Relaxed structures: Fm-3m TiN(100) on Pnma Tl2BeF4(001)

10 cells of TiN(100) on 2 of Tl2BeF4(001), with [011] along [010]; the film is strained by +1.6% and −4.2% in the plane and +0.6% along its normal. The learned potential PET-MAD placed the film on the substrate, for up to three pairs of terminations. DFT then relaxed up to 6 Å on each side of the interface, with the rest of the substrate held and the rest of the film rigid, and the same atoms of each slab alone.

The interface (16 Be, 64 F, 60 N, 60 Ti and 32 Tl atoms), relaxed in r2SCAN+rVV10:
232
Lattice="5.7316 0 0 0 15.196 0 0 0 46.08" pbc="T T F"
Tl 1.445 7.379 6.821
Tl 1.445 14.977 6.821
F 3.005 5.403 7.464
F 5.595 5.418 7.465
F 3.005 13.001 7.464
F 5.595 13.016 7.465
Tl 4.298 2.764 7.906
Tl 4.298 10.362 7.906
F 1.434 2.255 8.049
F 4.288 7.511 8.039
F 1.434 9.853 8.049
F 4.288 15.109 8.039
Be 4.296 5.963 8.1
Be 4.296 13.561 8.1
Be 1.431 1.792 9.521
Be 1.431 9.39 9.521
F 1.426 0.241 9.581
F 4.298 5.412 9.58
F 1.426 7.839 9.581
F 4.298 13.01 9.58
Tl 1.434 5.031 9.793
Tl 1.434 12.629 9.793
F 0.164 2.38 10.216
F 2.698 2.377 10.22
F 0.164 9.978 10.216
F 2.698 9.975 10.22
Tl 4.296 0.17 10.804
Tl 4.296 7.768 10.804
Tl 4.299 3.899 12.06
Tl 4.299 11.497 12.06
F 0.161 6.196 12.497
F 2.705 6.196 12.497
F 0.161 13.794 12.497
F 2.705 13.794 12.497
Tl 1.433 1.255 13.076
F 1.433 4.07 13.084
Tl 1.433 8.853 13.076
F 1.433 11.668 13.084
Be 1.433 5.613 13.173
Be 1.433 13.211 13.173
F 4.299 1.483 13.348
F 4.299 9.082 13.348
F 1.433 6.114 14.656
F 1.433 13.713 14.656
Be 4.299 1.985 14.832
Be 4.299 9.583 14.832
F 4.299 3.528 14.921
Tl 4.299 6.343 14.928
F 4.299 11.126 14.921
Tl 4.299 13.941 14.928
F 3.027 1.402 15.507
F 5.571 1.402 15.507
F 3.027 9 15.507
F 5.571 9 15.507
Tl 1.433 3.699 15.944
Tl 1.433 11.297 15.944
Tl 1.433 7.498 17.154
Tl 1.433 15.096 17.154
F 3.027 5.201 17.59
F 5.571 5.201 17.59
F 3.027 12.799 17.59
F 5.571 12.799 17.59
Tl 4.299 2.544 18.169
F 4.299 7.327 18.177
Tl 4.299 10.142 18.169
F 4.299 14.925 18.177
Be 4.299 5.784 18.266
Be 4.299 13.382 18.266
F 1.433 2.315 18.442
F 1.433 9.913 18.442
F 4.299 5.282 19.75
F 4.299 12.88 19.75
Be 1.433 1.814 19.925
Be 1.433 9.412 19.925
F 1.433 0.271 20.014
Tl 1.433 5.054 20.021
F 1.433 7.869 20.014
Tl 1.433 12.652 20.021
F 0.161 2.397 20.601
F 2.705 2.397 20.601
F 0.161 9.995 20.601
F 2.705 9.995 20.601
Tl 4.362 0.059 20.982
Tl 4.251 7.665 21.061
Tl 4.364 3.768 22.389
Tl 4.274 11.373 22.352
F 0.196 13.697 22.417
F 2.746 13.655 22.409
F 2.663 6.126 22.59
F 0.105 6.146 22.704
F 1.468 11.608 22.993
Be 1.456 13.144 23.126
Tl 1.701 1.04 23.219
F 1.386 4.05 23.254
Be 1.419 5.608 23.331
Tl 1.277 8.869 23.34
F 5.255 1.744 24.288
F 3.744 8.62 24.323
F 1.472 13.694 24.565
F 1.466 6.076 24.818
F 3.619 10.96 25.212
Tl 4.362 6.313 25.337
Tl 4.049 13.641 25.334
F 3.113 1.285 25.509
Be 3.688 9.494 25.622
Be 4.609 1.617 25.685
Tl 1.73 3.6 25.815
Tl 0.839 11.267 25.802
F 4.901 2.982 26.432
F 2.406 9.123 26.439
F 5.253 0.436 26.485
F 4.96 9.135 26.454
N 0.802 4.674 28.508
N 3.659 4.674 28.526
N 0.805 7.686 28.543
N 0.809 10.743 28.516
N 3.674 10.765 28.536
N 0.816 13.8 28.529
N 3.672 13.796 28.471
Ti 5.124 0.138 28.599
N 0.825 1.646 28.577
N 3.658 1.64 28.584
Ti 5.085 3.146 28.61
N 3.67 7.682 28.557
Ti 2.248 9.203 28.591
Ti 5.102 9.211 28.595
Ti 2.243 0.12 28.691
Ti 2.239 3.146 28.735
Ti 2.231 6.198 28.698
Ti 5.102 6.184 28.694
Ti 2.247 12.284 28.672
Ti 5.104 12.286 28.669
N 2.241 0.117 30.672
N 5.107 0.112 30.659
Ti 0.791 1.635 30.712
Ti 3.69 1.63 30.714
N 2.237 3.146 30.698
N 5.104 3.152 30.665
Ti 0.795 4.66 30.712
Ti 3.678 4.664 30.713
N 2.236 6.19 30.671
N 5.104 6.195 30.669
Ti 0.804 7.729 30.706
Ti 3.672 7.722 30.703
N 2.239 9.228 30.652
N 5.106 9.229 30.653
Ti 0.808 10.736 30.678
Ti 3.674 10.734 30.688
N 2.241 12.27 30.653
N 5.107 12.265 30.651
Ti 0.799 13.794 30.7
Ti 3.683 13.795 30.699
Ti 2.24 0.105 32.767
Ti 5.105 0.11 32.764
N 0.807 1.628 32.829
N 3.671 1.628 32.83
Ti 5.103 3.15 32.77
Ti 2.24 3.154 32.777
N 0.805 4.671 32.826
N 3.671 4.672 32.827
Ti 2.238 6.193 32.774
Ti 5.104 6.187 32.771
N 0.806 7.712 32.822
N 3.672 7.714 32.822
Ti 2.24 9.232 32.761
Ti 5.104 9.232 32.758
N 0.806 10.747 32.814
N 3.673 10.748 32.816
Ti 2.241 12.263 32.766
Ti 5.105 12.27 32.762
N 0.807 13.786 32.82
N 3.672 13.786 32.818
N 2.24 0.111 34.907
N 5.106 0.111 34.907
Ti 0.806 1.632 34.936
Ti 3.672 1.632 34.936
N 2.24 3.15 34.907
N 5.106 3.15 34.907
Ti 0.806 4.671 34.936
Ti 3.672 4.671 34.936
N 2.24 6.189 34.907
N 5.106 6.189 34.907
Ti 0.806 7.71 34.936
Ti 3.672 7.71 34.936
N 2.24 9.228 34.907
N 5.106 9.228 34.907
Ti 0.806 10.749 34.936
Ti 3.672 10.749 34.936
N 2.24 12.268 34.907
N 5.106 12.268 34.907
Ti 0.806 13.788 34.936
Ti 3.672 13.788 34.936
Ti 2.238 0.11 37.025
Ti 5.104 0.11 37.025
N 0.807 1.63 37.045
N 3.673 1.63 37.045
Ti 2.238 3.149 37.025
Ti 5.104 3.149 37.025
N 0.807 4.669 37.045
N 3.673 4.669 37.045
Ti 2.238 6.188 37.025
Ti 5.104 6.188 37.025
N 0.807 7.708 37.045
N 3.673 7.708 37.045
Ti 2.238 9.228 37.025
Ti 5.104 9.228 37.025
N 0.807 10.747 37.045
N 3.673 10.747 37.045
Ti 2.238 12.267 37.025
Ti 5.104 12.267 37.025
N 0.807 13.787 37.045
N 3.673 13.787 37.045
Ti 0.807 1.629 39.037
Ti 3.673 1.629 39.037
Ti 0.807 4.668 39.037
Ti 3.673 4.668 39.037
Ti 0.807 7.707 39.037
Ti 3.673 7.707 39.037
Ti 0.807 10.747 39.037
Ti 3.673 10.747 39.037
Ti 0.807 13.786 39.037
Ti 3.673 13.786 39.037
N 2.241 0.111 39.232
N 5.107 0.111 39.232
N 2.241 3.151 39.232
N 5.107 3.151 39.232
N 2.241 6.19 39.232
N 5.107 6.19 39.232
N 2.241 9.229 39.232
N 5.107 9.229 39.232
N 2.241 12.268 39.232
N 5.107 12.268 39.232

The strained slab of Fm-3m TiN(100) alone (60 N and 60 Ti atoms), relaxed in r2SCAN+rVV10:
120
Lattice="5.7316 0 0 0 15.196 0 0 0 24" pbc="T T F"
N 0.809 1.625 6.647
N 3.675 1.626 6.647
N 0.809 4.665 6.648
N 3.675 4.665 6.648
N 0.809 7.704 6.648
N 3.675 7.704 6.648
N 0.809 10.743 6.648
N 3.675 10.743 6.648
N 0.809 13.782 6.648
N 3.675 13.782 6.648
Ti 2.242 0.106 6.83
Ti 5.107 0.106 6.83
Ti 2.242 3.145 6.83
Ti 5.107 3.145 6.83
Ti 2.242 6.184 6.83
Ti 5.107 6.184 6.83
Ti 2.242 9.224 6.83
Ti 5.107 9.224 6.83
Ti 2.242 12.263 6.83
Ti 5.107 12.263 6.83
N 2.242 0.106 8.809
N 5.107 0.106 8.809
N 2.242 3.145 8.809
N 5.107 3.145 8.809
N 2.242 6.184 8.809
N 5.107 6.184 8.809
N 2.242 9.224 8.809
N 5.107 9.224 8.809
N 2.242 12.263 8.809
N 5.107 12.263 8.809
Ti 0.809 1.626 8.853
Ti 3.675 1.626 8.853
Ti 0.809 4.665 8.853
Ti 3.675 4.665 8.853
Ti 0.809 7.704 8.853
Ti 3.675 7.704 8.853
Ti 0.809 10.743 8.853
Ti 3.675 10.743 8.853
Ti 0.809 13.783 8.853
Ti 3.675 13.783 8.853
Ti 2.242 0.106 10.901
Ti 5.108 0.106 10.901
Ti 2.242 3.145 10.901
Ti 5.108 3.145 10.901
Ti 2.242 6.184 10.901
Ti 5.108 6.184 10.901
Ti 2.242 9.224 10.901
Ti 5.108 9.224 10.901
Ti 2.242 12.263 10.901
Ti 5.108 12.263 10.901
N 0.809 1.626 10.969
N 3.675 1.626 10.969
N 0.809 4.665 10.969
N 3.675 4.665 10.969
N 0.809 7.704 10.969
N 3.675 7.704 10.969
N 0.809 10.743 10.969
N 3.675 10.743 10.969
N 0.809 13.782 10.969
N 3.675 13.782 10.969
N 2.243 0.106 13.049
N 5.109 0.106 13.049
N 2.243 3.145 13.049
N 5.109 3.145 13.049
N 2.243 6.184 13.049
N 5.109 6.184 13.049
N 2.243 9.223 13.049
N 5.109 9.223 13.049
N 2.243 12.263 13.049
N 5.109 12.263 13.049
Ti 0.808 1.627 13.078
Ti 3.674 1.627 13.078
Ti 0.808 4.666 13.078
Ti 3.674 4.666 13.078
Ti 0.808 7.705 13.078
Ti 3.674 7.705 13.078
Ti 0.808 10.744 13.078
Ti 3.674 10.744 13.078
Ti 0.808 13.783 13.078
Ti 3.674 13.783 13.078
Ti 2.241 0.105 15.167
Ti 5.107 0.105 15.167
N 0.81 1.625 15.187
N 3.675 1.625 15.187
Ti 2.241 3.144 15.167
Ti 5.107 3.144 15.167
N 0.81 4.664 15.187
N 3.675 4.664 15.187
Ti 2.241 6.183 15.167
Ti 5.107 6.183 15.167
N 0.81 7.703 15.187
N 3.675 7.703 15.187
Ti 2.241 9.223 15.167
Ti 5.107 9.223 15.167
N 0.81 10.742 15.187
N 3.675 10.742 15.187
Ti 2.241 12.262 15.167
Ti 5.107 12.262 15.167
N 0.81 13.782 15.187
N 3.675 13.782 15.187
Ti 0.81 1.624 17.18
Ti 3.675 1.624 17.18
Ti 0.81 4.663 17.18
Ti 3.675 4.663 17.18
Ti 0.81 7.702 17.18
Ti 3.675 7.702 17.18
Ti 0.81 10.742 17.18
Ti 3.675 10.742 17.18
Ti 0.81 13.781 17.18
Ti 3.675 13.781 17.18
N 2.243 0.106 17.375
N 5.109 0.106 17.375
N 2.243 3.146 17.375
N 5.109 3.146 17.375
N 2.243 6.185 17.375
N 5.109 6.185 17.375
N 2.243 9.224 17.375
N 5.109 9.224 17.375
N 2.243 12.263 17.375
N 5.109 12.263 17.375
